Relaxed structures: Ba2SrMg2As4

In Ba2SrMg2As4, every As atom was replaced by P, Sb or Bi. Each began in the structure of Ba2SrMg2As4, and the atoms and the lattice relaxed within its symmetry.

Ba2SrMg2As4 (C2/m), relaxed in r2SCAN+rVV10 (our DFT code):
{"group": "C2/m", "cell": {"a": 16.737, "b": 4.594, "c": 7.068, "beta": 111.07}, "sites": [["As", "4i", 0.0114, 0.5, 0.6855], ["As", "4i", 0.2026, 0, 0.1782], ["Ba", "4i", 0.14, 0, 0.5696], ["Mg", "4i", 0.1744, 0.5, 0.978], ["Sr", "2a", 0, 0, 0]]}

Ba2SrMg2P4 (C2/m), relaxed in PBEsol (our DFT code):
{"group": "C2/m", "cell": {"a": 16.241, "b": 4.464, "c": 6.794, "beta": 110.98}, "sites": [["Ba", "4i", 0.1403, 0, 0.5697], ["Mg", "4i", 0.173, 0.5, 0.9771], ["P", "4i", 0.0116, 0.5, 0.6742], ["P", "4i", 0.2019, 0, 0.1741], ["Sr", "2a", 0, 0, 0]]}

Ba2SrMg2P4 (C2/m), relaxed in GAM (VASP):
{"group": "C2/m", "cell": {"a": 16.594, "b": 4.515, "c": 6.885, "beta": 111.16}, "sites": [["Ba", "4i", 0.1399, 0, 0.5741], ["Mg", "4i", 0.1763, 0.5, 0.9759], ["P", "4i", 0.0131, 0.5, 0.6677], ["P", "4i", 0.1989, 0, 0.1654], ["Sr", "2a", 0, 0, 0]]}

Ba2SrMg2P4 (C2/m), relaxed in r2SCAN+rVV10 (our DFT code):
{"group": "C2/m", "cell": {"a": 16.395, "b": 4.487, "c": 6.858, "beta": 111.16}, "sites": [["Ba", "4i", 0.1405, 0, 0.567], ["Mg", "4i", 0.1736, 0.5, 0.9759], ["P", "4i", 0.0126, 0.5, 0.6743], ["P", "4i", 0.2016, 0, 0.1703], ["Sr", "2a", 0, 0, 0]]}

Ba2SrMg2Sb4 (C2/m), relaxed in PBEsol (our DFT code):
{"group": "C2/m", "cell": {"a": 17.44, "b": 4.852, "c": 7.466, "beta": 110.83}, "sites": [["Ba", "4i", 0.1404, 0, 0.5852], ["Mg", "4i", 0.1723, 0.5, 0.9795], ["Sb", "4i", 0.0049, 0.5, 0.6952], ["Sb", "4i", 0.2044, 0, 0.1947], ["Sr", "2a", 0, 0, 0]]}

Ba2SrMg2Sb4 (C2/m), relaxed in GAM (VASP):
{"group": "C2/m", "cell": {"a": 18.257, "b": 4.984, "c": 7.638, "beta": 111.7}, "sites": [["Ba", "4i", 0.1395, 0, 0.6084], ["Mg", "4i", 0.18, 0.5, 0.9779], ["Sb", "4i", 0.0091, 0.5, 0.696], ["Sb", "4i", 0.2005, 0, 0.1969], ["Sr", "2a", 0, 0, 0]]}

Ba2SrMg2Sb4 (C2/m), relaxed in r2SCAN+rVV10 (our DFT code):
{"group": "C2/m", "cell": {"a": 17.675, "b": 4.884, "c": 7.548, "beta": 111.26}, "sites": [["Ba", "4i", 0.1401, 0, 0.5795], ["Mg", "4i", 0.1743, 0.5, 0.9788], ["Sb", "4i", 0.0082, 0.5, 0.6954], ["Sb", "4i", 0.2041, 0, 0.1907], ["Sr", "2a", 0, 0, 0]]}

Ba2SrMg2Bi4 (C2/m), relaxed in PBEsol (our DFT code):
{"group": "C2/m", "cell": {"a": 17.526, "b": 4.986, "c": 7.553, "beta": 110.25}, "sites": [["Ba", "4i", 0.1394, 0, 0.5955], ["Bi", "4i", 0.0023, 0.5, 0.2989], ["Bi", "4i", 0.2062, 0, 0.2016], ["Mg", "4i", 0.1683, 0.5, 0.9821], ["Sr", "2a", 0, 0, 0]]}

Ba2SrMg2Bi4 (C2/m), relaxed in GAM (VASP) (doubtful: it relaxed to a cell whose proportions differ from the given one's by over 8%):
{"group": "C2/m", "cell": {"a": 17.556, "b": 5.347, "c": 7.496, "beta": 108.85}, "sites": [["Ba", "4i", 0.1377, 0, 0.6386], ["Bi", "4i", 0.0208, 0.5, 0.3013], ["Bi", "4i", 0.2122, 0, 0.2017], ["Mg", "4i", 0.1512, 0.5, 0.0003], ["Sr", "2a", 0, 0, 0]]}

Ba2SrMg2Bi4 (C2/m), relaxed in r2SCAN+rVV10 (our DFT code):
{"group": "C2/m", "cell": {"a": 17.811, "b": 4.96, "c": 7.722, "beta": 110.91}, "sites": [["Ba", "4i", 0.1399, 0, 0.585], ["Bi", "4i", 0.0035, 0.5, 0.7005], ["Bi", "4i", 0.2046, 0, 0.1977], ["Mg", "4i", 0.1731, 0.5, 0.9783], ["Sr", "2a", 0, 0, 0]]}

Ba2SrMg2Sb4 (C2/m), held on the lattice of Ba2SrMg2As4, relaxed in r2SCAN (our DFT code):
{"group": "C2/m", "cell": {"a": 16.826, "b": 4.608, "c": 7.116, "beta": 111.13}, "sites": [["Ba", "4i", 0.1405, 0, 0.5891], ["Mg", "4i", 0.1712, 0.5, 0.9813], ["Sb", "4i", 0.0032, 0.5, 0.6973], ["Sb", "4i", 0.2054, 0, 0.201], ["Sr", "2a", 0, 0, 0]]}

Ba2SrMg2Sb4 (C2/m), held on the lattice of Ba2SrMg2As4, relaxed in PBEsol (our DFT code):
{"group": "C2/m", "cell": {"a": 16.59, "b": 4.568, "c": 7.021, "beta": 110.87}, "sites": [["Ba", "4i", 0.1394, 0, 0.5977], ["Mg", "4i", 0.1675, 0.5, 0.9837], ["Sb", "4i", 0.002, 0.5, 0.3022], ["Sb", "4i", 0.2073, 0, 0.209], ["Sr", "2a", 0, 0, 0]]}

Ba2SrMg2Sb4 (C2/m), held on the lattice of Ba2SrMg2As4, relaxed in GAM (VASP):
{"group": "C2/m", "cell": {"a": 17.229, "b": 4.696, "c": 7.179, "beta": 111.16}, "sites": [["Ba", "4i", 0.139, 0, 0.6132], ["Mg", "4i", 0.1725, 0.5, 0.9813], ["Sb", "4i", 0.0008, 0.5, 0.3037], ["Sb", "4i", 0.2042, 0, 0.2105], ["Sr", "2a", 0, 0, 0]]}

Ba2SrMg2Sb4 (C2/m), held on the lattice of Ba2SrMg2As4, relaxed in r2SCAN+rVV10 (our DFT code):
{"group": "C2/m", "cell": {"a": 16.738, "b": 4.594, "c": 7.068, "beta": 111.08}, "sites": [["Ba", "4i", 0.1403, 0, 0.5909], ["Mg", "4i", 0.1706, 0.5, 0.982], ["Sb", "4i", 0.0022, 0.5, 0.6974], ["Sb", "4i", 0.2058, 0, 0.2026], ["Sr", "2a", 0, 0, 0]]}
